Relaxed structures: amorphous SiO2/HfO2 with an oxide layer of 75% Na and 25% Ba

Each slab has the added oxide between SiO2 below and HfO2 above. Learned potentials melted, quenched and relaxed it. DFT then relaxed only its middle, for up to 12 steps.

A slab (Ba2Hf24Na6O101Si24), relaxed in r2SCAN:
157
Lattice="10.5 0 0 0 10.5 0 0 0 30" pbc="T T F"
O 4.485 0.013 5.49
O 4.401 7.62 5.552
O 4.502 2.638 6.036
O 2.312 8.982 6.13
Si 3.951 9.093 6.088
O 3.802 5.15 6.232
Si 5.057 1.201 6.487
O 6.688 1.162 6.652
Si 4.222 6.594 6.833
O 2.048 3.235 6.864
Si 3.596 3.694 6.88
O 0.42 6.954 7.267
Si 1.615 8.083 7.339
O 8.996 0.065 7.539
O 10.227 4.294 7.489
O 5.656 6.439 7.575
O 4.698 9.013 7.552
O 2.917 7.122 7.748
O 8.428 6.353 7.765
Si 7.608 0.792 7.968
O 4.47 0.941 8.004
Si 0.862 3.185 7.964
Si 9.959 5.845 8.006
O 0.477 1.61 8.147
O 0.916 9.347 8.14
Si 10.395 0.1 8.401
O 4.059 3.789 8.428
Si 6.963 6.134 8.467
Si 5.059 10.08 8.7
O 8.03 2.126 8.839
O 6.933 4.547 8.758
O 6.671 10.283 8.867
O 1.39 3.783 9.391
O 10.362 5.93 9.572
Si 7.186 3.278 9.696
O 7.085 6.983 9.803
O 5.797 2.441 9.946
Si 4.364 3.163 9.868
O 9.927 10.352 9.968
O 4.428 9.598 10.096
O 3.366 2.04 10.446
Si 0.976 5.064 10.36
O 2.293 5.906 10.66
Na 7.688 8.873 10.704
O 4.484 4.413 10.875
O 4.617 7.016 10.864
Na 9.713 2.773 10.97
O 7.792 3.637 11.108
O 1.005 1.46 11.209
Si 4.55 8.547 11.34
Si 0.033 0.186 11.434
Si 3.752 5.762 11.352
O 0.193 4.65 11.693
Na 8.091 5.959 11.697
Si 2.489 1.852 11.783
O 5.827 9 12.196
O 0.805 9.482 12.169
O 9.296 0.743 12.314
O 3.215 8.52 12.258
O 2.916 0.54 12.621
Na 6.299 2.627 12.58
O 2.441 3.189 12.626
O 3.625 5.645 12.953
Si 2.259 9.596 12.959
Si 0.006 4.564 13.361
O 7.895 7.973 13.375
O 10.038 2.993 13.457
Si 6.452 8.562 13.702
Si 9.508 1.524 13.786
Si 3.073 4.299 13.77
O 9.335 5.517 13.84
O 4.532 3.356 13.892
O 1.447 4.885 14.015
O 7.998 1.58 14.363
O 2.06 9.217 14.508
O 6.478 10.025 14.465
O 0.095 0.706 14.611
O 5.47 7.652 14.58
Na 3.308 7.085 14.779
Ba 9.983 7.898 14.976
O 3.321 1.096 15.265
Si 7.308 0.521 15.44
O 3.352 4.648 15.467
Ba 7.031 5.699 15.606
Hf 4.405 2.684 15.785
Hf 1.656 0.329 15.88
Na 4.776 9.627 16.086
O 6.114 1.338 16.215
O 8.4 10.166 16.285
O 5.695 3.779 16.865
O 0.615 4.554 16.858
O 8.53 7.308 16.906
O 8.636 2.066 16.98
O 2.216 6.934 17.044
O 0.508 9.452 17.076
O 0.728 1.593 17.326
Hf 2.444 4.905 17.285
O 3.098 2.884 17.355
O 2.846 10.348 17.562
O 8.054 4.316 17.749
Hf 9.585 0.4 17.812
O 6.285 9.346 17.802
Hf 6.846 2.583 17.909
Hf 9.944 3.493 17.996
Hf 1.976 8.486 18.264
O 6.445 6.414 18.448
Hf 7.731 8.156 18.407
O 3.991 8.233 18.717
Hf 2.412 1.502 18.766
O 5.781 1.267 19.1
O 3.333 5.195 19.188
O 9.19 1.96 19.307
O 8.987 9.604 19.256
O 1.171 3.244 19.433
Hf 5.262 9.841 19.444
O 9.631 4.909 19.497
Hf 7.577 5.169 19.516
O 6.487 3.558 19.749
Hf 4.706 6.619 19.66
O 0.911 8.086 19.852
O 0.973 0.628 19.989
O 3.651 2.494 20.025
O 3.429 10.458 20.119
O 8.601 7.118 20.239
O 6.242 8.309 20.27
Hf 10.374 2.224 20.924
Hf 2.647 3.991 20.963
Hf 5.368 2.159 21.097
O 6.114 5.864 21.141
Hf 10 9.178 21.146
O 3.742 7.182 21.22
Hf 10.081 5.806 21.299
O 6.09 0.178 21.409
O 1.545 5.549 21.554
Hf 2.449 0.458 21.789
O 9.639 3.882 21.835
O 9.597 0.715 21.932
Hf 7.311 7.501 21.871
O 1.697 2.386 21.962
O 7.119 2.589 22.127
O 4.331 4.01 22.063
O 1.163 9.513 22.093
O 0.077 7.424 22.341
Hf 2.168 7.582 22.344
O 8.253 9.18 22.488
O 4.165 1.2 22.613
O 8.375 5.923 22.577
Hf 7.887 0.839 23.047
O 3.285 9.314 23.045
Hf 5.205 9.765 23.026
Hf 4.972 5.723 23.086
O 5.77 7.793 23.197
Hf 8.011 3.966 23.262
O 3.218 6.454 23.589
O 6.357 4.724 24.061
O 6.445 0.146 24.217
O 8.609 2.31 24.166

A slab (Ba2Hf24Na6O101Si24), relaxed in r2SCAN:
157
Lattice="10.5 0 0 0 10.5 0 0 0 29" pbc="T T F"
O 0.985 2.749 5.449
O 1.237 5.369 5.576
O 4.037 5.784 5.647
O 2.121 0.061 5.823
O 10.129 0.573 5.824
O 2.299 7.861 5.801
O 9.185 4.072 6.032
Si 0.334 4.105 6.147
O 6.572 4.59 6.135
Si 2.515 6.272 6.124
O 8.583 8.67 6.129
Si 1.067 1.28 6.159
O 7.373 2.01 6.211
O 6.233 7.219 6.195
Si 5.492 5.781 6.461
Si 7.741 3.559 6.663
Si 1.964 9.177 6.698
Si 9.562 9.841 6.737
O 6.373 9.893 6.668
Si 7.108 8.425 6.828
Si 7.122 0.737 7.226
O 0.416 9.106 7.248
O 1.441 1.63 7.727
O 0.587 4.054 7.747
O 2.531 6.176 7.742
O 8.574 0.166 7.754
O 5.068 5.57 8.021
O 2.905 9.26 8.024
O 7.752 3.458 8.319
O 3.155 3.699 8.292
O 7.347 8.009 8.387
O 6.284 1.317 8.483
Si 1.657 3.068 8.464
Si 3.575 5.255 8.576
Na 4.21 1.631 8.947
Si 6.74 2.686 9.373
Si 2.703 9.435 9.618
Si 8.152 7.649 9.775
O 5.411 3.291 9.931
O 8.737 6.225 9.9
O 2.527 0.537 10.006
O 1.143 2.704 9.96
O 1.386 8.624 10.002
O 9.278 8.866 10.047
O 3.414 5.687 10.108
O 3.929 8.957 10.541
O 7.639 2.077 10.652
O 5.6 0.359 10.911
Si 1.404 1.363 10.913
Si 0.11 9.096 10.864
Na 9.6 4.631 11.039
O 7.087 8.087 10.961
O 0.269 0.208 11.198
O 1.175 5.548 11.571
Si 2.863 5.541 11.604
Si 6.76 1.201 11.71
Si 4.591 9.85 11.737
O 0.269 8.17 12.242
O 1.871 2.063 12.258
Si 7.077 8.864 12.34
O 3.597 4.396 12.415
O 7.639 10.449 12.376
O 2.79 6.967 12.514
Si 1.126 6.836 12.614
O 3.696 0.277 12.652
O 5.501 8.936 12.748
O 6.013 2.092 12.848
Hf 3.857 2.379 12.79
O 9.182 4.918 13.361
Na 7.045 4.24 13.513
O 7.944 8.167 13.5
O 0.833 6.314 14.13
Na 9.13 10.315 14.196
Na 1.246 2.319 14.483
O 3.565 2.382 14.591
Si 9.906 5.567 14.59
O 9.54 1.842 14.898
Si 7.736 7.563 15.014
O 6.6 6.425 15.118
Ba 3.612 6.675 15.288
Ba 5.421 0.714 15.41
O 9.146 6.797 15.351
O 10.263 4.343 15.747
O 7.642 3.631 15.758
Si 9.127 3.006 15.869
O 7.482 8.884 15.926
O 4.262 9.106 15.992
O 4.803 4.682 16.329
Hf 6.747 5.151 16.799
O 9.503 2.658 17.444
O 5.255 2.159 17.531
O 2.248 5.068 17.457
O 2.399 7.654 17.599
O 2.158 2.594 17.741
O 5.769 7.316 17.7
Hf 3.989 3.816 17.942
Hf 0.646 3.959 17.885
O 8.329 5.631 17.944
Hf 3.97 8.904 17.883
Na 0.716 9.15 17.947
O 9.181 8.304 18.009
Hf 7.323 8.908 17.995
O 2.816 10.393 18.342
O 7.839 0.355 18.367
O 5.943 4.612 18.596
O 5.574 9.948 18.686
O 0.334 5.424 19.148
O 0.267 0.346 19.204
Hf 5.84 1.384 19.217
Hf 9.208 1.533 19.236
Hf 2.127 6.513 19.201
Hf 2.024 1.333 19.327
Hf 9.277 6.803 19.273
Hf 5.479 6.353 19.449
O 3.736 5.232 19.48
O 0.417 2.835 19.706
O 3.976 2.37 19.76
O 7.444 2.486 19.833
O 7.352 7.673 19.776
O 0.557 7.796 19.843
O 3.936 7.766 19.77
O 2.18 1.375 21.441
O 5.689 1.379 21.439
O 9.19 1.378 21.434
O 2.178 6.627 21.443
O 5.687 6.632 21.439
O 9.185 6.631 21.445
O 2.183 3.899 21.641
O 5.685 3.903 21.631
O 9.184 3.906 21.632
O 2.193 9.152 21.638
O 5.692 9.155 21.629
O 9.195 9.153 21.637
Hf 0.431 2.785 21.924
Hf 3.935 2.788 21.926
Hf 7.437 2.788 21.92
Hf 0.442 8.036 21.931
Hf 3.942 8.039 21.924
Hf 7.441 8.038 21.925
Hf 2.193 0.121 23.026
Hf 5.694 0.121 23.021
Hf 9.195 0.124 23.022
Hf 2.183 5.371 23.026
Hf 5.687 5.373 23.02
Hf 9.184 5.372 23.026
O 0.436 1.41 23.395
O 3.938 1.412 23.394
O 7.446 1.412 23.39
O 7.433 4.222 23.449
O 0.436 6.66 23.403
O 3.934 6.663 23.392
O 7.433 6.664 23.398
O 0.43 4.219 23.453
O 3.938 4.223 23.451
O 0.446 9.468 23.458
O 3.948 9.471 23.453
O 7.441 9.472 23.451

A slab (Ba2Hf24Na6O101Si24), relaxed in r2SCAN:
157
Lattice="10.5 0 0 0 10.5 0 0 0 29" pbc="T T F"
O 3.092 10.142 5.45
O 5.09 1.649 5.467
O 2.459 2.173 5.483
O 7.808 2.2 5.732
O 2.63 7.328 5.757
Si 3.602 1.123 5.953
O 10.441 2.784 6.047
O 6.095 4.151 5.994
O 2.141 4.635 6.141
O 9.418 0.23 6.211
Si 6.279 2.517 6.184
O 0.182 6.115 6.203
Si 3.26 8.761 6.3
Si 1.507 3.139 6.38
Si 9.194 1.832 6.509
Si 1.749 6.162 6.533
O 4.846 8.746 6.524
O 8.343 5.433 6.64
O 9.32 8.074 6.767
O 6.265 6.781 6.939
Si 6.777 5.261 6.984
Si 9.443 6.507 7.139
O 7.219 9.412 7.062
Si 8.832 9.543 7.163
Si 6.088 8.315 7.43
O 3.617 1.126 7.583
O 6.202 2.205 7.783
O 2.619 8.9 7.778
O 1.699 2.822 7.974
O 8.988 1.961 8.134
O 1.749 6.509 8.14
O 6.53 4.688 8.484
Si 3.077 2.262 8.611
O 4.138 3.494 8.711
O 9.324 9.931 8.662
O 9.465 6.393 8.77
Si 5.746 3.326 8.861
Si 2.61 7.685 8.852
O 5.972 8.357 9.062
O 3.969 6.852 9.166
Si 9.226 0.875 9.39
O 3.057 1.579 10.061
Si 5.14 7.415 10.073
O 10.478 1.552 10.229
O 1.959 8.288 10.166
O 6.226 2.838 10.311
Si 9.118 7.017 10.319
Na 9.795 3.971 10.453
O 8.204 8.34 10.518
O 8.217 0.494 10.59
O 5.904 6.181 10.677
O 8.354 5.717 10.945
O 10.445 7.247 11.24
O 4.365 8.198 11.215
Si 1.123 8.37 11.548
Si 7.779 9.656 11.472
O 6.167 9.935 11.499
O 0.519 9.887 11.559
Si 0.412 0.978 11.735
Si 3.298 1.494 11.661
Si 6.953 5.783 11.83
Si 6.058 2.901 11.93
O 3.672 0.013 12.16
O 1.786 1.734 12.225
O 4.484 2.475 12.196
Si 4.829 9.38 12.178
O 6.298 4.42 12.421
O 9.275 3.862 12.604
O 7.215 2.059 12.667
O 9.794 1.278 12.837
O 1.9 8.13 12.915
O 7.141 6.818 12.995
O 8.185 9.413 12.989
Si 8.741 2.51 13.196
O 4.897 8.764 13.659
Na 9.329 5.853 13.842
Hf 6.919 8.275 14.466
Hf 2.909 8.699 14.651
O 8.721 2.404 14.807
O 8.71 7.756 15.306
O 6.687 10.045 15.453
Ba 9.386 10.377 15.526
O 5.865 2.699 15.636
O 6.28 6.887 15.724
O 2.927 7.169 15.663
O 1.404 9.585 15.665
O 3.934 10.188 15.829
O 8.945 4.877 16.001
Ba 4.344 5.128 15.991
Hf 7.655 3.29 16.278
Hf 5.571 0.852 16.438
Na 0.427 3.628 16.36
Hf 8.037 6.595 16.806
Hf 2.328 0.284 17.018
O 0.731 1.438 17.151
O 7.669 1.495 17.175
O 2.081 4.703 17.332
O 3.655 1.746 17.366
O 6.845 4.756 17.488
Na 1.238 6.906 17.477
O 7.402 8.302 17.837
O 9.529 6.927 18.27
O 5.621 0.733 18.511
O 4.434 5.81 18.643
O 2.335 0.082 19.044
O 9.367 2.536 19.04
O 9.559 10.263 19.014
Hf 2.715 4.757 19.127
Na 5.387 8.053 19.096
Hf 7.705 1.186 19.162
Hf 0.367 1.375 19.171
Hf 5.992 4.783 19.319
Hf 8.591 8.365 19.329
Hf 3.981 1.524 19.393
O 4.37 3.399 19.467
Na 9.569 4.896 19.568
O 1.854 2.787 19.741
O 6.938 2.944 19.816
O 1.775 6.306 19.803
O 7.139 6.41 19.823
O 7.206 9.864 19.91
O 0.359 1.201 21.41
O 5.609 1.196 21.422
O 0.354 4.696 21.411
O 5.604 4.691 21.424
O 0.356 8.198 21.412
O 5.605 8.187 21.424
O 2.888 1.195 21.606
O 8.137 1.194 21.616
O 2.884 4.7 21.608
O 8.131 4.691 21.624
O 2.886 8.198 21.608
O 8.134 8.193 21.619
Hf 1.771 2.947 21.89
Hf 7.02 2.941 21.911
Hf 1.77 6.448 21.892
Hf 7.02 6.442 21.91
Hf 1.771 9.948 21.892
Hf 7.023 9.943 21.906
Hf 4.354 1.194 23.003
Hf 9.612 1.194 23.001
Hf 4.353 4.695 23.005
Hf 9.611 4.692 23.003
Hf 4.353 8.194 23.005
Hf 9.61 8.194 23.002
O 0.407 2.947 23.368
O 3.207 2.946 23.419
O 5.65 2.941 23.383
O 8.464 2.941 23.436
O 0.406 6.445 23.369
O 3.207 6.448 23.424
O 5.651 6.439 23.383
O 8.465 6.445 23.432
O 0.405 9.949 23.367
O 3.206 9.946 23.427
O 5.649 9.944 23.373
O 8.464 9.945 23.432

A slab (Ba2Hf24Na6O101Si24), relaxed in r2SCAN:
157
Lattice="10.5 0 0 0 10.5 0 0 0 29" pbc="T T F"
O 4.387 8.602 5.441
O 2.157 7.042 5.581
O 7.006 9.18 5.606
O 1.742 9.541 5.659
O 4.971 0.527 5.851
O 9.665 8.575 5.869
Si 2.89 8.423 6.017
Si 5.517 9.542 6.158
O 5.868 2.868 6.296
O 2.182 4.626 6.321
O 10.315 5.756 6.261
O 10.125 0.453 6.389
O 7.888 6.806 6.365
Si 8.16 8.385 6.44
O 8.047 4.34 6.465
Si 0.329 9.527 6.479
O 3.144 2.26 6.604
Si 1.388 6 6.558
Si 4.702 1.822 6.763
O 0.4 2.81 6.779
Si 8.85 5.644 6.93
Si 1.938 3.24 7.084
Si 7.188 3.207 7.187
O 8.286 2.009 7.343
Si 9.874 1.693 7.361
O 3.113 8.473 7.634
O 5.635 9.435 7.771
O 8.072 8.752 8.034
O 0.643 9.047 8.017
O 1.496 6.551 8.09
O 4.987 1.571 8.355
O 8.966 5.626 8.553
Si 1.843 8.073 8.558
O 1.97 3.516 8.669
O 6.578 3.609 8.657
O 10.328 1.296 8.845
Si 6.776 9.222 8.898
Na 4.966 5.773 9.267
Si 5.564 2.643 9.526
O 6.135 7.885 9.665
O 4.187 3.438 9.936
O 6.98 10.397 9.88
Si 2.583 3.217 10.112
Si 9.2 5.886 10.149
O 2.164 8.362 10.079
Na 4.529 10.335 10.059
Si 0.459 1.237 10.318
O 2.07 1.678 10.396
O 0.285 6.195 10.432
O 8.303 7.122 10.691
O 6.146 2.18 10.928
O 0.22 10.262 10.938
O 8.869 4.609 11.085
Si 6.676 7.138 11.065
O 10.158 2.266 11.245
O 2.063 4.3 11.161
O 5.918 5.783 11.211
Na 8.376 9.415 11.399
Si 1.2 5.595 11.647
O 4.142 8.62 11.585
Si 2.593 8.235 11.652
O 2.279 6.721 12.09
O 5.531 0.126 12.323
O 6.546 8.214 12.319
O 8.098 1.019 12.389
Si 6.493 1.432 12.377
O 1.896 9.318 12.634
Si 0.354 9.86 12.555
Si 9.484 1.842 12.674
Si 9.159 4.726 12.72
Si 5.224 9.086 12.752
O 0.243 5.198 12.864
O 9.813 8.822 13.063
Na 6.027 4.705 13.201
O 0.082 0.809 13.335
O 9.186 3.227 13.401
O 8.135 5.631 13.46
O 6.211 2.378 13.613
O 4.52 8.886 14.15
O 6.557 0.073 15.227
Na 2.406 8.126 15.404
O 6.119 4.219 15.457
Ba 9.081 9.637 15.492
O 3.333 5.982 15.561
Hf 6.627 2.124 15.715
O 8.68 1.634 15.827
O 6.144 7.199 15.853
Ba 8.478 5.611 15.963
Hf 5.482 9.038 16.012
O 0.497 6.716 16.316
Hf 5.115 5.517 16.458
Hf 1.858 5.295 16.721
O 5.09 1.97 16.958
O 0.531 3.832 17.086
O 3.822 8.692 17.094
O 8.521 7.97 17.433
O 7.708 3.288 17.466
O 3.699 4.373 17.599
Hf 9.246 1.927 17.735
O 0.634 9.221 17.676
O 6.048 9.802 17.819
O 6.225 5.591 18.179
Hf 10.364 7.331 18.237
O 8.481 0.295 18.389
O 0.573 1.528 18.478
Hf 4.167 2.597 18.589
O 1.492 5.874 18.617
O 9.302 5.558 18.737
O 3.239 0.623 18.858
Hf 7.666 9.079 18.941
Hf 4.285 9.363 18.936
Hf 0.606 4.016 19.139
Hf 7.518 4.439 19.102
Hf 1.253 10.293 19.161
Na 3.897 5.843 19.524
O 5.836 3.121 19.582
O 9.295 3.11 19.579
O 2.393 3.214 19.616
O 2.491 8.583 19.608
O 5.877 8.265 19.693
O 9.501 8.422 19.709
O 0.66 4.431 21.262
O 4.16 4.432 21.264
O 7.662 4.428 21.263
O 0.668 9.682 21.258
O 4.167 9.677 21.259
O 7.662 9.68 21.261
O 4.164 1.903 21.449
O 0.661 1.906 21.456
O 7.659 1.903 21.454
O 0.658 7.154 21.457
O 4.161 7.152 21.459
O 7.665 7.15 21.451
Hf 2.412 3.021 21.742
Hf 5.91 3.023 21.744
Hf 9.41 3.021 21.744
Hf 2.411 8.268 21.742
Hf 5.914 8.269 21.743
Hf 9.411 8.271 21.742
Hf 0.663 0.433 22.842
Hf 4.164 0.433 22.84
Hf 7.66 0.435 22.845
Hf 0.656 5.683 22.847
Hf 4.158 5.682 22.849
Hf 7.662 5.684 22.846
O 2.409 4.387 23.218
O 5.908 4.391 23.219
O 9.409 4.391 23.218
O 2.416 9.637 23.213
O 5.915 9.64 23.215
O 9.415 9.643 23.21
O 2.415 1.579 23.265
O 5.909 1.584 23.272
O 9.409 1.583 23.271
O 2.405 6.829 23.271
O 5.914 6.832 23.27
O 9.407 6.835 23.277

A slab (Ba2Hf24Na6O101Si24), relaxed in r2SCAN:
157
Lattice="10.5 0 0 0 10.5 0 0 0 28" pbc="T T F"
O 1.002 2.716 5.008
O 2.278 7.878 5.029
O 2.104 0.169 5.071
O 9.487 4.816 5.125
O 1.642 5.239 5.137
O 3.65 2.209 5.273
O 10.461 9.365 5.332
Si 2.14 1.703 5.623
Si 0.465 4.179 5.55
Si 1.547 9.244 5.611
O 4.192 6.049 5.715
Si 2.596 6.413 5.735
O 9.032 7.354 5.716
O 7.857 9.764 5.678
O 6.905 5.936 5.773
O 5.622 3.816 5.872
O 6.033 1.217 6.045
Si 8.516 5.862 5.986
Si 9.152 8.893 6.144
Si 4.952 2.414 6.221
Si 5.515 5.344 6.388
Si 6.982 0.121 6.747
O 0.287 3.91 7.14
O 1.738 9.137 7.215
O 2.01 1.713 7.259
O 2.138 6.531 7.29
O 8.753 5.523 7.55
O 6.092 9.52 7.577
O 8.085 0.843 7.73
O 4.447 2.524 7.771
O 9.304 9.105 7.779
O 5.449 5.414 8.024
O 3.814 0.083 8.139
Si 2.284 7.912 8.112
Si 9.769 4.477 8.24
Si 3.244 1.565 8.301
O 3.886 8.082 8.361
Si 4.805 9.402 8.548
Si 9.005 10.403 8.724
O 8.912 3.295 8.892
O 10.124 0.976 9.335
O 0.09 5.249 9.341
Si 5.325 5.272 9.627
O 1.652 7.692 9.593
O 3.114 1.834 9.882
Si 9.49 2.342 10.044
O 2.276 4.036 10.121
O 5.222 9.592 10.083
O 8.257 9.896 10.062
Na 5.916 1.758 10.239
O 4.949 3.767 10.162
O 4.125 6.161 10.252
O 6.649 5.832 10.403
Si 0.849 4.563 10.579
O 8.184 1.882 10.865
Si 3.532 3.247 10.938
O 0.028 3.172 10.99
Si 1.433 7.346 11.194
Si 8.2 0.334 11.439
O 0.816 5.84 11.573
Si 5.601 9.464 11.66
O 0.571 8.507 11.783
O 6.65 0.193 11.909
Si 3.817 5.973 11.853
Si 6.646 6.487 11.922
O 6.544 8.144 11.863
O 4.033 2.155 12.099
O 2.818 7.223 12.108
Ba 1.535 0.268 12.248
O 3.337 4.48 12.206
O 9.34 0.095 12.464
O 5.208 6.158 12.663
O 4.416 9.789 12.662
O 7.794 6.016 12.871
Ba 9.237 8.056 13.434
Hf 4.768 1.408 13.831
O 6.779 2.044 13.874
Na 6.374 4.576 14.35
O 2.865 0.898 14.504
Na 4.852 8.273 14.463
O 1.164 9.364 14.785
O 5.707 10.361 15.07
Hf 7.392 0.813 15.22
O 8.96 10.154 15.191
O 4.743 2.832 15.262
Na 2.993 4.298 15.282
Na 2.214 7.303 15.414
O 4.226 6.304 15.481
Si 2.277 10.285 15.533
O 9.529 7.428 15.948
O 3.485 9.372 16.129
Hf 10.167 9.302 16.54
O 1.38 0.422 16.787
O 1.381 5.104 16.84
O 6.446 4.778 16.899
O 6.674 1.272 17.009
O 5.962 8.172 17.12
Hf 5.365 2.939 17.237
Hf 4.992 6.256 17.221
O 1.058 7.974 17.229
Hf 10.214 6.163 17.393
Hf 5.077 10.108 17.378
O 9.206 4.411 17.623
O 4.031 1.458 17.696
O 3.98 4.316 17.71
O 8.799 9.473 17.961
O 3.442 6.672 18.442
Hf 2.249 0.996 18.642
Hf 2.254 4.771 18.589
Na 8.106 1.067 18.748
Hf 7.596 4.831 18.658
O 8.708 6.676 18.665
Hf 7.39 8.232 18.667
O 3.554 9.751 18.707
Hf 2.246 8.235 18.768
O 1.511 2.882 19.001
O 6.414 3.143 19.038
O 6.228 6.408 19.111
O 6.221 9.88 19.095
O 0.951 6.339 19.175
O 1.02 9.959 19.198
O 2.234 1.192 20.8
O 7.481 1.188 20.788
O 2.237 4.69 20.806
O 7.484 4.695 20.79
O 2.234 8.185 20.799
O 7.482 8.187 20.794
O 4.954 1.181 20.988
O 10.209 1.191 20.989
O 4.959 4.684 20.997
O 10.21 4.687 20.994
O 4.958 8.181 20.994
O 10.209 8.188 20.988
Hf 0.827 2.939 21.288
Hf 6.07 2.933 21.271
Hf 0.828 6.438 21.285
Hf 6.076 6.434 21.282
Hf 0.825 9.938 21.279
Hf 6.071 9.933 21.277
Hf 3.49 1.18 22.384
Hf 8.737 1.187 22.373
Hf 3.493 4.681 22.39
Hf 8.737 4.687 22.376
Hf 3.49 8.179 22.385
Hf 8.74 8.188 22.376
O 7.445 2.94 22.739
O 7.446 9.943 22.746
O 2.198 2.932 22.763
O 4.641 2.927 22.807
O 9.885 2.936 22.809
O 2.198 6.439 22.761
O 4.641 6.429 22.812
O 7.447 6.439 22.755
O 9.887 6.439 22.803
O 2.198 9.937 22.751
O 4.641 9.93 22.81
O 9.887 9.938 22.802

A slab (Ba2Hf24Na6O101Si24), relaxed in r2SCAN:
157
Lattice="10.5 0 0 0 10.5 0 0 0 29" pbc="T T F"
O 3.56 4.599 5.426
O 1.228 3.155 5.629
O 6.222 5.467 5.681
O 5.62 2.829 5.753
O 1.014 5.761 5.779
O 0.452 0.403 6.024
O 6.392 0.08 6.137
Si 5.069 4.354 6.073
Si 2.032 4.522 6.078
O 8.871 6.285 6.094
O 6.923 8.059 6.202
O 0.21 8.219 6.284
Si 7.275 6.494 6.435
Si 0.953 1.858 6.59
Si 10.4 6.647 6.581
Si 6.131 1.59 6.705
Si 7.186 9.444 7.016
Si 10.399 9.663 6.957
O 8.786 9.761 7.127
O 2.431 1.623 7.2
O 7.603 1.926 7.264
O 10.278 2.245 7.644
O 4.848 4.446 7.68
O 2.263 4.556 7.69
O 5.017 1.381 7.858
O 8.531 4.134 8.02
O 7.056 6.276 8.027
Si 8.781 2.547 8.152
O 0.083 6.417 8.191
Si 3.51 1.493 8.392
O 0.661 9.747 8.402
Si 3.548 4.322 8.649
O 6.623 9.384 8.552
Si 7.683 5.137 8.958
O 3.064 0.186 9.201
O 3.448 2.837 9.296
Si 9.968 6.876 9.628
Si 1.812 9.624 9.585
O 8.806 2.045 9.694
O 3.503 5.527 9.72
O 4.931 7.847 9.768
O 2.379 8.026 9.787
O 9.517 8.429 9.848
O 8.653 6.011 9.859
Si 5.909 9.168 10.012
O 6.834 4.337 10.054
Si 3.644 7.07 10.265
O 5.349 10.439 10.725
O 7.082 8.457 10.917
O 0.181 6.384 11.033
O 1.357 10.02 11.043
Si 8.58 8.944 11.112
Na 3.383 0.795 11.341
Si 8.809 1.677 11.271
O 8.581 0.053 11.413
Si 7.095 4.266 11.679
O 7.618 2.688 11.903
O 3.711 6.736 11.91
O 10.204 1.971 12.041
Na 1.43 4.713 12.021
O 5.587 4.683 12.148
O 8.283 5.271 12.28
Si 9.535 6.396 12.35
O 9.128 8.014 12.358
Na 5.831 1.314 12.882
Si 4.438 5.58 12.934
Ba 1.575 8.494 12.975
O 3.873 0.402 13.369
O 3.179 4.684 13.461
O 0.016 6.164 13.545
Si 0.303 1.926 13.611
O 1.221 3.258 13.644
O 1.314 0.616 13.989
O 5.193 6.209 14.197
O 5.965 2.995 14.446
Si 2.944 0.81 14.569
O 9.618 1.885 14.648
Na 9.582 4.418 14.692
Si 2.405 3.899 14.865
O 2.962 2.335 15.129
Hf 5.696 4.529 15.448
Na 7.714 2.259 15.617
Na 5.059 7.978 15.627
O 1.141 4.596 15.728
O 3.172 10.186 15.767
O 7.615 4.856 15.906
O 3.612 4.569 15.959
Ba 0.202 0.155 16.666
O 5.356 6.531 17.439
O 5.677 9.22 17.414
O 8.741 9.157 17.376
O 5.654 1.266 17.536
O 8.605 1.369 17.465
O 5.707 4.053 17.522
Hf 0.524 5.38 17.503
O 9.246 6.513 17.509
O 2.193 6.649 17.501
O 2.318 1.224 17.641
Hf 3.986 0.087 17.679
Hf 7.688 5.115 17.901
O 9.52 4.017 17.984
Hf 3.803 5.168 17.953
Hf 7.283 10.341 18.013
O 1.835 4.163 18.342
O 0.455 8.942 18.852
O 3.64 8.974 18.854
Hf 5.565 7.788 19.002
Hf 9.148 7.929 18.97
Hf 9.027 2.409 19.105
Hf 5.675 2.612 19.093
Hf 2.257 2.417 19.173
Hf 2.008 7.781 19.172
O 3.988 3.681 19.333
O 7.408 3.686 19.342
O 7.322 6.471 19.42
O 0.356 1.607 19.53
O 0.396 6.408 19.546
O 7.304 8.959 19.462
O 3.985 1.156 19.568
O 7.331 1.163 19.634
O 3.882 6.48 19.598
O 2.118 2.375 21.238
O 5.62 2.378 21.235
O 9.112 2.381 21.239
O 2.134 7.624 21.231
O 5.627 7.627 21.231
O 9.12 7.629 21.238
O 2.126 5.097 21.431
O 5.626 5.099 21.433
O 9.126 5.103 21.441
O 2.123 10.349 21.427
O 5.627 10.352 21.426
O 9.125 10.351 21.429
Hf 0.374 0.965 21.72
Hf 3.874 0.966 21.716
Hf 7.374 0.97 21.718
Hf 0.378 6.212 21.721
Hf 3.878 6.215 21.717
Hf 7.375 6.218 21.723
Hf 2.124 3.628 22.823
Hf 5.623 3.629 22.823
Hf 9.122 3.63 22.828
Hf 2.128 8.877 22.816
Hf 5.627 8.88 22.815
Hf 9.126 8.881 22.821
O 0.368 2.333 23.194
O 3.873 2.335 23.19
O 7.367 2.337 23.196
O 3.872 4.778 23.249
O 0.383 7.583 23.188
O 3.882 7.586 23.189
O 7.372 7.588 23.195
O 0.376 10.024 23.246
O 3.875 10.028 23.241
O 7.377 10.03 23.243
O 0.378 4.775 23.253
O 7.373 4.78 23.253
